Relaxed point defects in Hg2CdTe2S (Cmc21)

Each is one defect in a periodic cell, named by the atoms that it adds and removes. Nearby atoms may have rearranged, and its site needn't be the most stable one. Unless it was free, the lattice is the bulk crystal's, which may come from another functional.

One interstitial O atom (Cd12Hg24OS12Te24), relaxed in r2SCAN+rVV10 with the lattice free:
73
Lattice="-13.3776 -0.0089 -0.0164 0.0179 0.0022 14.6031 -20.0318 11.5314 21.8818" pbc="T T T"
S -6.697 1.193 4.444
Te -2.209 1.224 4.461
Te -11.211 1.358 4.469
Cd -6.669 1.152 6.983
Hg -15.493 1.439 7.256
Hg -11.224 1.409 7.301
S -13.368 2.65 8.029
Te -8.822 2.62 8.079
Te -4.521 2.57 8.162
Cd -13.418 2.682 10.542
Hg -8.762 2.486 10.889
Hg -4.539 2.438 11.001
S -13.632 4.951 11.639
Te -11.212 1.373 11.743
S -6.692 1.221 11.763
Te -15.522 1.257 11.807
Te -17.97 5.148 11.785
Te -22.209 5.166 11.77
O -11.665 5.56 14.084
Cd -13.656 4.72 14.16
Cd -6.695 1.108 14.298
Hg -21.719 5.114 14.536
Hg -11.3 1.51 14.553
Hg -17.665 5.345 14.599
Hg -15.54 1.272 14.668
Te -4.533 2.611 15.376
Te -24.12 6.574 15.4
S -19.827 6.554 15.419
Te -8.843 2.543 15.468
S -13.45 2.578 15.455
Te -15.326 6.495 15.523
Cd -20.044 6.628 17.947
Cd -13.428 2.712 17.991
Hg -11.462 6.152 18.094
Hg -4.569 2.41 18.177
Hg -8.742 2.552 18.331
Hg -15.587 6.332 18.372
Te -22.273 5.243 19.04
Te -24.623 8.889 18.994
S -13.457 5.01 19.094
Te -17.962 5.09 19.077
S -20.045 8.911 19.057
Te -28.908 9.04 19.067
Cd -13.247 4.998 21.64
Cd -20.039 8.797 21.596
Hg -24.734 8.867 21.811
Hg -17.976 5.255 21.912
Hg -22.29 5.364 21.865
Hg -28.881 9.191 21.909
Te -15.529 6.442 22.596
S -20.079 6.502 22.683
Te -22.298 10.122 22.676
S -26.713 10.345 22.668
Te -17.932 10.321 22.709
Te -11.237 6.369 23.012
Cd -20.068 6.64 25.208
Cd -26.766 10.437 25.201
Hg -15.632 6.328 25.376
Hg -22.17 10.042 25.487
Hg -17.933 10.214 25.537
Hg -11.42 6.191 26.213
S -20.026 8.912 26.339
Te -28.913 8.981 26.326
Te -24.623 8.982 26.388
Cd -20.02 8.816 28.871
Hg -28.83 9.159 29.135
Hg -24.613 9.266 29.193
Te -22.132 10.29 30.038
Te -17.87 10.263 30.032
S -26.739 10.411 30.004
Cd -26.71 10.465 32.545
Hg -22.184 10.11 32.874
Hg -17.942 10.199 32.873
